Relaxed point defects in Bi2MgO5 (Pbca)

Each is one defect in a periodic cell, named by the atoms that it adds and removes. Nearby atoms may have rearranged, and its site needn't be the most stable one. Unless it was free, the lattice is the bulk crystal's, which may come from another functional.

In in place of one Bi atom (Bi31InMg16O80, charge -1, atomic moments summing to 0.9 μB), loosely relaxed in r2SCAN:
128
Lattice="-11.0133 0 0 -5.5066 0 10.1166 0 16.0333 0" pbc="T T T"
O -3.735 2.191 0.037
O -10.029 10.27 0.047
O -9.419 2.404 0.131
O -0.521 5.348 0.12
O -1.596 8.793 0.11
O -4.479 10.185 0.096
O -6.601 0.844 0.169
O -1.103 0.805 0.161
O -7.238 8.855 0.179
Bi -1.993 6.853 1.202
Bi -7.681 6.973 1.173
Bi -11.619 15.001 1.185
Bi -6.138 15.011 1.183
Bi -4.896 3.945 1.357
Mg -11.309 9.65 1.429
Mg -5.811 9.613 1.448
Bi -8.881 12.008 1.38
Bi -3.405 11.986 1.362
Mg -2.465 1.613 1.455
Mg -8.043 1.653 1.452
In -10.417 4.011 1.467
O -2.941 5.001 1.844
O -8.495 5.095 1.798
O -10.867 13.159 1.898
O -5.385 13.155 1.894
O -11.995 2.735 2.261
O -6.527 2.702 2.303
O -6.021 7.816 2.255
O -7.274 10.739 2.307
O -1.777 10.746 2.273
O -2.244 15.849 2.299
O -7.772 15.873 2.287
O -11.506 7.962 2.403
O -3.777 2.669 2.738
O -9.251 2.721 2.797
O -8.735 7.802 2.806
O -3.255 7.757 2.755
O -10.023 10.746 2.754
O -4.52 10.727 2.757
O -5.009 15.837 2.766
O -10.508 15.851 2.772
O -5.661 5.131 3.113
O -11.257 5.239 3.088
O -2.621 13.154 3.147
O -8.107 13.171 3.156
Mg -10.722 1.622 3.584
Mg -5.249 1.597 3.6
Bi -7.687 3.982 3.638
Bi -2.131 3.966 3.627
Mg -8.554 9.619 3.61
Mg -3.026 9.567 3.57
Bi -11.658 11.985 3.677
Bi -6.129 11.988 3.689
Bi -4.889 6.963 3.841
Bi -10.418 7.003 3.895
Bi -8.864 15.005 3.889
Bi -3.365 14.991 3.879
O -9.326 0.812 4.902
O -3.838 0.806 4.894
O -4.446 8.826 4.874
O -9.937 8.857 4.923
O -12.009 2.182 4.986
O -6.503 2.225 5
O -12.772 10.213 4.969
O -7.239 10.215 4.981
O -9.235 5.799 5.096
O -3.721 5.807 5.124
O -10.056 13.828 5.114
O -4.553 13.83 5.122
O -6.514 7.162 5.216
O -7.221 15.231 5.231
O -12.03 7.213 5.276
O -12.768 15.212 5.256
Bi -13.21 1.059 6.235
Bi -7.676 1.053 6.245
Bi -6.067 9.027 6.227
Bi -11.589 9.074 6.251
Bi -10.385 4.04 6.411
Bi -4.882 4.098 6.401
Bi -8.894 12.046 6.442
Bi -14.397 12.067 6.447
Mg -13.452 6.431 6.508
Mg -7.946 6.409 6.497
Mg -11.323 14.445 6.511
Mg -5.824 14.441 6.517
O -13.952 2.91 6.945
O -8.422 2.884 6.977
O -10.894 10.946 6.958
O -5.331 10.879 6.99
O -7.739 8.223 7.291
O -11.594 0.184 7.368
O -6.07 0.176 7.391
O -11.985 5.302 7.357
O -6.483 5.349 7.428
O -13.244 8.231 7.351
O -12.79 13.341 7.384
O -7.283 13.317 7.361
O -8.831 0.189 7.804
O -14.718 5.312 7.799
O -9.241 5.29 7.764
O -4.975 8.162 7.835
O -10.031 13.329 7.807
O -4.53 13.339 7.817
O -14.316 0.268 7.871
O -10.481 8.242 7.856
O -5.737 2.858 8.116
O -11.179 2.877 8.179
O -13.605 10.919 8.21
O -8.116 10.902 8.213
Mg -10.672 6.42 8.649
Bi -13.13 4.064 8.74
Mg -5.142 6.343 8.731
Bi -6.145 12.045 8.74
Bi -11.647 12.078 8.745
Mg -8.568 14.45 8.66
Mg -14.088 14.48 8.664
Bi -7.612 4.025 8.756
Bi -10.455 1.043 8.929
Bi -14.367 9.073 8.934
Bi -4.967 1.098 8.963
Bi -8.782 9.016 8.969
O -9.148 7.105 9.852
O -10.013 15.222 9.938
O -12.008 5.84 10.008
O -14.828 7.245 9.969
O -15.472 15.286 9.971
O -12.826 13.848 10.058
O -7.289 13.841 10.05

Mo in place of one Bi atom (Bi31Mg16MoO80, charge +1), loosely relaxed in r2SCAN:
128
Lattice="-11.0133 0 0 -5.5066 0 10.1166 0 16.0333 0" pbc="T T T"
O -9.192 2.214 0.016
O -6.392 0.907 0.068
O -10.037 10.219 0.063
O -4.538 10.225 0.055
O -1.028 0.838 0.186
O -7.22 8.819 0.188
O -1.715 8.832 0.18
Bi -7.679 6.966 1.189
Bi -2.179 6.978 1.175
Bi -11.599 14.987 1.173
Bi -6.071 14.959 1.168
Mg -7.938 1.607 1.419
Mg -2.454 1.583 1.434
Bi -10.377 3.977 1.386
Bi -4.898 4.027 1.386
Bi -8.89 11.977 1.368
Bi -3.366 11.973 1.375
Mg -11.312 9.608 1.459
Mg -5.804 9.605 1.456
O -8.409 5.113 1.91
O -2.91 5.129 1.9
O -10.871 13.139 1.892
O -5.341 13.125 1.884
O -7.688 15.861 2.243
O -11.997 2.705 2.3
O -6.483 2.713 2.278
O -11.549 7.806 2.29
O -6.048 7.817 2.315
O -7.277 10.725 2.307
O -1.763 10.719 2.324
O -2.193 15.846 2.304
O -9.234 2.695 2.742
O -3.736 2.688 2.668
O -4.518 10.719 2.749
O -4.935 15.841 2.718
O -10.442 15.85 2.731
O -8.794 7.79 2.793
O -3.283 7.812 2.779
O -10.023 10.725 2.754
O -5.635 5.117 3.125
O -8.088 13.17 3.126
O -11.163 5.107 3.177
O -2.597 13.148 3.155
Mg -10.718 1.59 3.593
Mg -5.192 1.584 3.579
Mg -8.559 9.6 3.609
Mg -3.05 9.61 3.613
Bi -7.623 3.935 3.681
Bi -2.135 3.941 3.668
Bi -11.638 11.988 3.687
Bi -6.126 11.974 3.679
Bi -10.448 6.97 3.891
Bi -4.919 6.982 3.896
Bi -8.833 14.997 3.86
Bi -3.316 14.996 3.886
O -9.32 0.814 4.89
O -3.751 0.844 4.857
O -9.975 8.816 4.888
O -4.463 8.833 4.893
O -11.96 2.224 5.005
O -6.479 2.179 4.973
O -12.788 10.219 5.01
O -7.273 10.213 4.993
O -10.014 13.856 5.127
O -4.529 13.858 5.118
O -9.282 5.787 5.174
O -3.761 5.809 5.16
O -12.068 7.191 5.246
O -6.557 7.19 5.238
O -12.69 15.225 5.235
O -7.222 15.249 5.236
Bi -13.136 1.035 6.245
Bi -7.708 1.069 6.244
Bi -11.603 9.061 6.25
Bi -6.093 9.063 6.246
Bi -4.868 4.024 6.436
Bi -10.341 4.097 6.397
Bi -14.401 12.061 6.435
Bi -8.888 12.081 6.427
Mg -13.461 6.41 6.53
Mg -7.953 6.426 6.526
Mg -11.297 14.47 6.538
Mg -5.813 14.455 6.513
O -8.347 2.971 6.884
O -13.884 2.882 6.971
O -10.854 10.903 6.971
O -5.362 10.903 6.985
O -11.539 0.226 7.438
O -6.15 0.177 7.422
O -11.976 5.274 7.379
O -6.474 5.3 7.378
O -13.212 8.189 7.384
O -7.713 8.207 7.369
O -12.788 13.329 7.359
O -7.292 13.349 7.364
O -14.345 0.18 7.776
O -9.239 5.301 7.844
O -10.464 8.2 7.81
O -4.952 8.193 7.807
O -10.029 13.334 7.804
O -4.538 13.328 7.799
O -8.967 0.312 7.902
O -14.735 5.266 7.853
O -11.069 2.681 8.249
O -5.651 2.883 8.21
O -13.612 10.898 8.202
O -8.108 10.908 8.202
Mg -14.081 14.434 8.641
Bi -13.146 4.025 8.738
Bi -7.604 4.065 8.744
Mg -10.72 6.431 8.682
Mg -5.197 6.421 8.677
Bi -11.64 12.066 8.729
Bi -6.157 12.079 8.739
Mg -8.589 14.504 8.651
Bi -4.922 1.04 8.937
Bi -14.353 9.059 8.941
Bi -8.849 9.07 8.936
Mo -10.461 1.081 8.961
O -10.096 15.27 9.817
O -9.314 7.21 9.949
O -15.478 15.223 9.932
O -6.503 5.799 10.044
O -14.813 7.198 9.952
O -12.805 13.858 10.047
O -9.293 1.951 10.059
O -11.98 5.787 10.085
O -7.321 13.874 10.054

Mo in place of one Bi atom (Bi31Mg16MoO80, charge -1), loosely relaxed in r2SCAN:
128
Lattice="-11.0133 0 0 -5.5066 0 10.1166 0 16.0333 0" pbc="T T T"
O -10.058 10.2 0.045
O -9.248 2.22 0.065
O -4.523 10.198 0.091
O -1.042 0.837 0.16
O -7.216 8.828 0.199
O -1.707 8.826 0.2
Bi -7.672 6.972 1.192
Bi -2.168 6.962 1.184
Bi -6.182 14.892 1.197
Bi -11.631 14.995 1.178
Mg -2.458 1.594 1.403
Bi -10.375 3.991 1.385
Bi -4.902 4.001 1.397
Bi -8.88 12.008 1.362
Bi -3.381 11.953 1.395
Mg -7.963 1.652 1.458
Mg -11.294 9.605 1.486
Mg -5.803 9.6 1.482
O -8.395 5.13 1.934
O -2.911 5.115 1.904
O -5.333 13.006 1.858
O -10.918 13.12 1.864
O -11.997 2.705 2.287
O -6.478 2.718 2.308
O -11.551 7.802 2.308
O -6.046 7.811 2.334
O -7.276 10.72 2.327
O -2.256 15.844 2.253
O -1.76 10.692 2.352
O -7.767 15.971 2.359
O -3.737 2.662 2.674
O -8.816 7.836 2.747
O -9.245 2.737 2.763
O -3.279 7.796 2.785
O -10.037 10.719 2.786
O -4.507 10.676 2.78
O -10.538 15.831 2.773
O -4.955 15.75 2.876
O -8.048 13.237 3.066
O -11.181 5.112 3.183
O -5.619 5.111 3.158
O -2.602 13.145 3.173
Mg -5.185 1.538 3.605
Mg -10.714 1.597 3.599
Mg -8.561 9.616 3.616
Mg -3.034 9.589 3.624
Bi -7.615 3.943 3.724
Bi -2.132 3.921 3.677
Bi -11.645 11.984 3.69
Bi -6.114 11.991 3.654
Bi -10.422 6.967 3.89
Bi -4.908 6.974 3.912
Bi -8.845 15.047 3.874
Bi -3.315 15.01 3.909
O -9.322 0.858 4.891
O -3.715 0.875 4.925
O -9.951 8.805 4.901
O -4.446 8.823 4.91
O -11.964 2.237 5
O -6.454 2.179 4.982
O -12.794 10.209 5.025
O -7.279 10.203 5.018
O -9.187 5.811 5.086
O -10.005 13.848 5.114
O -3.741 5.816 5.178
O -6.55 7.199 5.241
O -4.472 13.84 5.188
O -12.654 15.247 5.221
O -12.048 7.192 5.255
O -7.239 15.242 5.265
Bi -13.107 1.038 6.274
Bi -7.693 1.081 6.251
Bi -11.584 9.063 6.252
Bi -6.088 9.058 6.26
Bi -10.345 4.043 6.392
Bi -14.421 12.059 6.417
Bi -8.904 12.096 6.438
Bi -4.842 4.015 6.47
Mg -7.946 6.426 6.517
Mg -5.814 14.449 6.506
Mg -11.281 14.478 6.529
Mg -13.45 6.411 6.552
O -8.295 3.062 6.806
O -10.845 10.906 6.935
O -13.87 2.874 7.002
O -5.362 10.879 7.028
O -12.787 13.32 7.301
O -11.501 0.238 7.44
O -6.046 0.186 7.378
O -11.968 5.293 7.377
O -6.45 5.316 7.379
O -13.177 8.181 7.409
O -7.687 8.191 7.401
O -7.283 13.341 7.357
O -8.844 0.379 7.822
O -9.234 5.337 7.798
O -10.443 8.208 7.817
O -4.915 8.16 7.783
O -4.556 13.302 7.812
O -10.026 13.376 7.808
O -14.264 0.177 7.855
O -14.705 5.243 7.88
O -11.014 2.785 8.104
O -5.655 2.879 8.214
O -13.603 10.884 8.195
O -8.119 10.905 8.211
Mg -14.112 14.377 8.649
Mg -8.562 14.583 8.578
Bi -13.05 3.987 8.731
Bi -7.632 4.057 8.694
Mg -10.709 6.43 8.664
Mg -5.178 6.402 8.679
Bi -11.691 12.088 8.747
Bi -6.179 12.092 8.76
Bi -4.91 1.027 8.939
Bi -14.351 9.056 8.942
Mo -10.522 1.106 9.026
Bi -8.838 9.064 8.952
O -10.093 15.446 9.678
O -14.804 7.193 9.953
O -9.304 7.198 9.955
O -12.967 13.566 10.012
O -7.344 13.913 10.011
O -15.48 15.212 9.96
O -11.966 1.193 10.083
O -9.309 2.046 10.052
O -11.962 5.807 10.088
O -6.489 5.8 10.052

Mo in place of one Bi atom (Bi31Mg16MoO80, atomic moments summing to 0.9 μB), loosely relaxed in r2SCAN:
128
Lattice="-11.0133 0 0 -5.5066 0 10.1166 0 16.0333 0" pbc="T T T"
O -6.417 0.964 0.028
O -9.197 2.22 0.019
O -10.048 10.214 0.053
O -4.54 10.223 0.057
O -1.025 0.84 0.187
O -7.217 8.818 0.19
O -1.714 8.833 0.186
Bi -7.675 6.961 1.189
Bi -2.173 6.974 1.178
Bi -11.603 14.987 1.17
Bi -6.081 14.952 1.162
Mg -7.936 1.607 1.416
Mg -2.451 1.585 1.43
Bi -10.37 3.973 1.38
Bi -4.886 4.016 1.388
Bi -8.886 11.982 1.364
Bi -3.365 11.971 1.38
Mg -11.308 9.607 1.462
Mg -5.801 9.601 1.459
O -8.404 5.113 1.905
O -2.905 5.131 1.911
O -10.882 13.119 1.876
O -5.335 13.101 1.872
O -7.707 15.856 2.232
O -11.994 2.705 2.299
O -6.473 2.709 2.27
O -11.541 7.804 2.291
O -6.038 7.811 2.315
O -7.271 10.717 2.307
O -1.758 10.707 2.332
O -2.211 15.839 2.287
O -9.229 2.691 2.735
O -3.727 2.69 2.685
O -10.019 10.72 2.748
O -4.512 10.708 2.749
O -10.465 15.831 2.734
O -8.788 7.799 2.786
O -3.273 7.809 2.786
O -4.942 15.818 2.759
O -5.628 5.113 3.136
O -8.088 13.153 3.115
O -11.153 5.104 3.18
O -2.591 13.139 3.159
Mg -10.711 1.579 3.591
Mg -5.178 1.577 3.589
Mg -8.555 9.604 3.606
Mg -3.046 9.608 3.616
Bi -7.61 3.917 3.694
Bi -2.12 3.933 3.68
Bi -11.631 11.991 3.683
Bi -6.126 11.979 3.666
Bi -10.435 6.967 3.889
Bi -4.912 6.977 3.901
Bi -8.826 14.998 3.864
Bi -3.312 14.998 3.893
O -9.319 0.809 4.874
O -3.739 0.849 4.879
O -9.975 8.822 4.881
O -4.459 8.835 4.894
O -11.964 2.221 4.99
O -6.457 2.209 4.957
O -12.794 10.218 5.018
O -7.273 10.212 4.994
O -10.014 13.837 5.128
O -4.503 13.845 5.141
O -9.25 5.805 5.153
O -3.756 5.816 5.173
O -12.057 7.189 5.25
O -6.553 7.195 5.237
O -12.673 15.226 5.225
O -7.211 15.234 5.22
Bi -7.697 1.084 6.249
Bi -11.598 9.063 6.248
Bi -6.09 9.063 6.247
Bi -13.119 1.032 6.253
Bi -10.336 4.1 6.394
Bi -14.405 12.06 6.426
Bi -8.892 12.094 6.424
Bi -4.865 4.015 6.455
Mg -13.455 6.408 6.541
Mg -7.946 6.429 6.524
Mg -11.293 14.472 6.532
Mg -5.813 14.453 6.506
O -8.343 3.051 6.849
O -13.869 2.885 6.977
O -10.849 10.905 6.962
O -5.364 10.897 6.994
O -12.786 13.322 7.34
O -11.519 0.23 7.432
O -6.105 0.163 7.428
O -11.976 5.288 7.392
O -6.466 5.314 7.384
O -13.207 8.19 7.386
O -7.712 8.212 7.371
O -7.291 13.35 7.365
O -14.31 0.18 7.793
O -9.241 5.338 7.832
O -10.463 8.208 7.814
O -4.944 8.184 7.802
O -10.027 13.343 7.807
O -4.537 13.317 7.802
O -8.958 0.35 7.944
O -14.724 5.257 7.87
O -11.03 2.719 8.207
O -5.662 2.884 8.213
O -13.609 10.894 8.204
O -8.11 10.912 8.209
Mg -14.084 14.424 8.639
Mg -8.59 14.526 8.647
Bi -13.118 4.01 8.742
Bi -7.62 4.062 8.719
Mg -10.72 6.438 8.682
Mg -5.189 6.414 8.681
Bi -11.645 12.075 8.732
Bi -6.162 12.088 8.745
Bi -4.914 1.03 8.937
Bi -14.352 9.058 8.943
Bi -8.846 9.074 8.939
Mo -10.472 1.098 8.979
O -10.101 15.294 9.803
O -15.472 15.206 9.943
O -6.498 5.804 10.048
O -14.811 7.199 9.954
O -9.315 7.217 9.957
O -12.812 13.812 10.024
O -7.327 13.876 10.042
O -9.319 1.98 10.101
O -11.969 5.791 10.09

Ag in place of one Mg atom (AgBi32Mg15O80, charge -1), loosely relaxed in r2SCAN:
128
Lattice="-11.0133 0 0 -5.5066 0 10.1166 0 16.0333 0" pbc="T T T"
O -9.235 2.195 0.059
O -3.728 2.198 0.058
O -1.746 8.816 0.143
O -4.582 10.278 0.056
O -6.548 0.821 0.177
O -1.049 0.823 0.173
O -7.19 8.819 0.159
Bi -2.208 6.946 1.164
Bi -7.685 6.984 1.172
Bi -11.618 15 1.187
Bi -6.098 14.993 1.184
Bi -10.4 3.965 1.392
Bi -4.873 3.974 1.372
Ag -11.185 9.598 1.383
Bi -3.414 11.993 1.381
Bi -8.867 12.08 1.418
Mg -7.958 1.601 1.454
Mg -2.461 1.599 1.456
Mg -5.827 9.627 1.456
O -8.425 5.131 1.908
O -2.896 5.1 1.926
O -10.878 13.188 1.949
O -5.366 13.164 1.932
O -12.005 2.688 2.316
O -6.491 2.717 2.301
O -11.608 7.662 2.347
O -6.062 7.832 2.304
O -7.282 10.757 2.295
O -7.719 15.861 2.305
O -2.217 15.864 2.307
O -1.881 10.793 2.405
O -9.236 2.701 2.743
O -3.745 2.706 2.747
O -10.466 15.873 2.741
O -4.968 15.87 2.742
O -8.804 7.812 2.766
O -3.317 7.827 2.758
O -4.563 10.722 2.765
O -9.947 10.872 2.87
O -5.662 5.129 3.135
O -11.124 5.024 3.224
O -8.067 13.206 3.171
O -2.628 13.191 3.157
Mg -10.714 1.607 3.604
Mg -5.215 1.607 3.599
Mg -8.566 9.608 3.601
Mg -3.072 9.613 3.615
Bi -2.126 3.948 3.701
Bi -7.636 3.974 3.676
Bi -11.667 12.015 3.706
Bi -6.137 11.98 3.708
Bi -10.422 6.924 3.889
Bi -4.923 6.975 3.876
Bi -8.853 15.025 3.883
Bi -3.356 15.012 3.879
O -9.3 0.849 4.89
O -3.797 0.84 4.882
O -9.979 8.804 4.863
O -4.454 8.824 4.903
O -11.979 2.201 5.013
O -6.478 2.21 5.002
O -12.78 10.197 5.006
O -7.258 10.202 4.962
O -9.211 5.789 5.13
O -3.736 5.793 5.114
O -10.044 13.859 5.103
O -4.555 13.861 5.118
O -6.539 7.174 5.224
O -12.729 15.23 5.235
O -7.22 15.236 5.244
O -12.034 7.143 5.256
Bi -13.179 1.038 6.244
Bi -7.666 1.049 6.247
Bi -11.599 9.033 6.227
Bi -6.095 9.045 6.239
Bi -10.376 4.022 6.438
Bi -4.886 4.038 6.441
Bi -14.389 12.075 6.403
Bi -8.858 12.066 6.429
Mg -13.458 6.373 6.501
Mg -7.948 6.416 6.514
Mg -11.31 14.442 6.507
Mg -5.806 14.439 6.528
O -5.357 10.909 6.942
O -13.922 2.879 6.965
O -8.401 2.886 6.974
O -10.791 10.868 6.964
O -13.228 8.144 7.332
O -7.756 8.229 7.283
O -12.778 13.331 7.344
O -11.551 0.186 7.365
O -6.038 0.195 7.362
O -11.996 5.269 7.369
O -6.487 5.304 7.374
O -7.262 13.338 7.374
O -14.303 0.187 7.822
O -8.792 0.187 7.82
O -14.75 5.293 7.817
O -9.241 5.295 7.809
O -10.509 8.171 7.813
O -4.983 8.209 7.828
O -10.023 13.324 7.782
O -4.506 13.306 7.806
O -13.483 10.836 8.029
O -11.163 2.872 8.215
O -5.658 2.882 8.22
O -8.101 10.931 8.201
Mg -10.725 6.387 8.668
Mg -5.201 6.424 8.673
Bi -11.627 12.036 8.701
Bi -6.128 12.038 8.748
Mg -14.062 14.427 8.652
Mg -8.556 14.425 8.656
Bi -13.144 4.026 8.752
Bi -7.627 4.049 8.757
Bi -10.422 1.03 8.942
Bi -4.919 1.032 8.945
Bi -14.301 9.051 8.882
Bi -8.891 9.053 8.93
O -14.81 7.216 9.935
O -15.493 15.196 9.932
O -9.975 15.202 9.934
O -12.023 5.794 10.049
O -9.351 7.127 9.972
O -15.374 10.411 9.992
O -6.485 5.791 10.051
O -12.8 13.841 10.066
O -7.291 13.833 10.066

Ag in place of one Mg atom (AgBi32Mg15O80, charge +1), loosely relaxed in r2SCAN:
128
Lattice="-11.0133 0 0 -5.5066 0 10.1166 0 16.0333 0" pbc="T T T"
O -0.903 5.748 0.024
O -9.234 2.194 0.072
O -3.734 2.191 0.08
O -1.426 8.596 0.054
O -4.413 10.152 0.137
O -6.553 0.812 0.197
O -1.037 0.817 0.194
O -7.212 8.844 0.185
Bi -2.14 6.892 1.235
Bi -7.672 6.963 1.173
Bi -11.592 14.983 1.181
Bi -6.085 14.998 1.204
Bi -10.384 3.958 1.341
Ag -11.051 9.406 1.277
Bi -8.805 12.087 1.344
Bi -4.913 3.927 1.369
Bi -3.409 12.013 1.399
Mg -7.975 1.58 1.48
Mg -2.45 1.592 1.471
Mg -5.782 9.602 1.481
O -8.402 5.115 1.885
O -2.949 5.081 1.896
O -10.829 13.121 1.867
O -5.383 13.167 1.962
O -11.994 2.726 2.319
O -6.5 2.682 2.337
O -1.868 10.749 2.29
O -7.264 10.758 2.293
O -7.734 15.816 2.313
O -2.207 15.835 2.303
O -6.155 7.864 2.383
O -11.803 8.042 2.563
O -9.998 10.6 2.596
O -8.902 7.822 2.674
O -3.407 7.808 2.659
O -9.259 2.721 2.775
O -3.743 2.709 2.774
O -4.546 10.736 2.782
O -10.481 15.83 2.773
O -4.948 15.857 2.766
O -11.274 5.307 2.989
O -5.68 5.129 3.128
O -8.17 13.106 3.186
O -2.559 13.15 3.183
Mg -8.491 9.562 3.55
Mg -10.722 1.592 3.615
Mg -5.209 1.59 3.636
Mg -3.023 9.562 3.563
Bi -11.655 11.91 3.599
Bi -7.639 3.96 3.696
Bi -2.146 3.962 3.689
Bi -6.13 11.976 3.719
Bi -10.427 6.993 3.909
Bi -4.946 6.952 3.879
Bi -8.859 14.989 3.902
Bi -3.321 14.997 3.892
O -9.311 0.815 4.897
O -3.796 0.813 4.902
O -9.92 8.849 4.879
O -4.431 8.798 4.865
O -12 2.206 5.008
O -6.486 2.212 5.026
O -12.769 10.202 4.977
O -7.253 10.193 4.959
O -9.237 5.793 5.093
O -3.719 5.8 5.097
O -4.518 13.826 5.119
O -6.552 7.191 5.247
O -10.026 13.829 5.16
O -7.212 15.222 5.23
O -12.02 7.193 5.279
O -12.718 15.226 5.258
Bi -7.679 1.039 6.25
Bi -11.558 9.076 6.226
Bi -6.057 9.063 6.214
Bi -13.184 1.049 6.254
Bi -14.389 12.089 6.415
Bi -8.891 12.089 6.42
Bi -10.402 4.024 6.454
Bi -4.889 4.054 6.465
Mg -13.472 6.413 6.511
Mg -7.964 6.412 6.513
Mg -11.312 14.448 6.527
Mg -5.799 14.45 6.506
O -5.35 10.925 6.928
O -13.923 2.898 6.981
O -8.418 2.884 6.984
O -10.854 10.914 6.979
O -13.163 8.193 7.347
O -11.559 0.194 7.381
O -6.049 0.193 7.369
O -12.003 5.301 7.376
O -6.502 5.318 7.403
O -7.673 8.205 7.354
O -12.767 13.325 7.393
O -7.283 13.339 7.356
O -14.304 0.2 7.833
O -8.801 0.193 7.83
O -14.758 5.325 7.827
O -9.251 5.305 7.799
O -10.431 8.226 7.816
O -4.905 8.2 7.767
O -10.021 13.319 7.822
O -4.51 13.339 7.796
O -11.167 2.885 8.232
O -5.662 2.892 8.239
O -13.607 10.917 8.214
O -8.084 10.901 8.217
Mg -10.697 6.437 8.646
Bi -13.147 4.049 8.748
Mg -5.236 6.451 8.68
Bi -11.623 12.074 8.748
Bi -6.128 12.097 8.735
Mg -14.054 14.446 8.67
Mg -8.555 14.442 8.669
Bi -7.646 4.032 8.75
Bi -14.287 9.042 8.878
Bi -8.791 9.053 8.918
Bi -10.429 1.034 8.953
Bi -4.924 1.036 8.951
O -14.821 7.247 9.942
O -9.185 7.202 9.909
O -15.47 15.209 9.947
O -9.979 15.201 9.945
O -15.557 10.363 9.982
O -11.949 5.841 10.063
O -12.803 13.817 10.096
O -7.277 13.83 10.058

Ag in place of one Mg atom (AgBi32Mg15O80, atomic moments summing to 0.9 μB), loosely relaxed in r2SCAN:
128
Lattice="-11.0133 0 0 -5.5066 0 10.1166 0 16.0333 0" pbc="T T T"
O -0.924 5.778 0.009
O -9.226 2.191 0.061
O -3.722 2.198 0.064
O -1.601 8.702 0.074
O -4.475 10.19 0.099
O -6.542 0.816 0.188
O -1.037 0.814 0.186
O -7.203 8.832 0.175
Bi -2.184 6.935 1.195
Bi -7.685 6.973 1.174
Bi -11.596 14.987 1.187
Bi -6.083 14.995 1.192
Ag -11.074 9.467 1.312
Bi -4.896 3.949 1.372
Bi -10.395 3.962 1.363
Bi -3.396 12.002 1.392
Bi -8.826 12.079 1.39
Mg -7.965 1.587 1.467
Mg -2.454 1.592 1.464
Mg -5.791 9.602 1.472
O -8.415 5.121 1.893
O -2.928 5.103 1.912
O -10.842 13.155 1.913
O -5.366 13.168 1.951
O -12.002 2.708 2.317
O -6.497 2.698 2.321
O -7.256 10.755 2.295
O -1.855 10.762 2.333
O -7.723 15.832 2.305
O -2.203 15.848 2.309
O -6.134 7.85 2.361
O -11.761 7.873 2.513
O -8.872 7.821 2.711
O -3.41 7.833 2.673
O -9.96 10.739 2.727
O -9.249 2.711 2.758
O -3.745 2.71 2.758
O -4.541 10.729 2.773
O -10.467 15.852 2.76
O -4.952 15.866 2.753
O -5.675 5.129 3.131
O -11.19 5.151 3.111
O -8.109 13.152 3.193
O -2.59 13.167 3.169
Mg -10.718 1.599 3.611
Mg -5.21 1.6 3.621
Mg -8.524 9.582 3.578
Mg -3.037 9.577 3.578
Bi -11.649 11.945 3.646
Bi -7.645 3.97 3.684
Bi -2.138 3.961 3.692
Bi -6.121 11.977 3.714
Bi -10.434 6.96 3.904
Bi -4.94 6.96 3.878
Bi -8.848 15.004 3.895
Bi -3.334 15.001 3.885
O -9.301 0.831 4.894
O -3.792 0.825 4.89
O -9.947 8.824 4.88
O -4.441 8.804 4.884
O -11.989 2.206 5.013
O -6.478 2.216 5.019
O -12.777 10.189 4.986
O -7.252 10.195 4.965
O -9.222 5.79 5.105
O -3.725 5.797 5.1
O -10.024 13.844 5.138
O -4.532 13.845 5.121
O -6.546 7.18 5.246
O -12.723 15.227 5.249
O -7.209 15.233 5.238
O -12.019 7.161 5.293
Bi -13.181 1.045 6.25
Bi -7.669 1.047 6.249
Bi -11.579 9.057 6.23
Bi -6.074 9.055 6.226
Bi -10.393 4.023 6.446
Bi -14.381 12.078 6.405
Bi -8.872 12.077 6.418
Bi -4.893 4.045 6.461
Mg -13.469 6.391 6.51
Mg -7.961 6.411 6.515
Mg -11.307 14.445 6.517
Mg -5.799 14.442 6.52
O -5.345 10.913 6.937
O -13.929 2.886 6.979
O -8.409 2.885 6.988
O -10.826 10.901 6.954
O -7.727 8.218 7.316
O -11.551 0.192 7.372
O -6.038 0.194 7.366
O -12.004 5.278 7.373
O -6.497 5.317 7.402
O -13.189 8.16 7.351
O -12.767 13.325 7.369
O -7.268 13.333 7.367
O -14.302 0.188 7.825
O -8.792 0.188 7.824
O -14.756 5.31 7.828
O -9.252 5.301 7.804
O -10.47 8.215 7.826
O -4.948 8.207 7.8
O -10.016 13.32 7.803
O -4.502 13.314 7.806
O -13.521 10.866 8.097
O -11.163 2.879 8.225
O -5.666 2.887 8.236
O -8.098 10.906 8.208
Mg -10.721 6.42 8.651
Mg -5.219 6.439 8.684
Bi -11.619 12.054 8.72
Bi -6.122 12.06 8.741
Mg -14.053 14.434 8.663
Mg -8.549 14.432 8.665
Bi -13.146 4.034 8.755
Bi -7.643 4.039 8.755
Bi -10.42 1.035 8.946
Bi -4.917 1.033 8.949
Bi -14.291 9.057 8.877
Bi -8.826 9.051 8.922
O -14.821 7.244 9.941
O -9.275 7.176 9.92
O -15.476 15.201 9.941
O -9.965 15.208 9.943
O -15.444 10.409 9.982
O -11.991 5.822 10.054
O -12.78 13.83 10.068
O -7.276 13.827 10.064
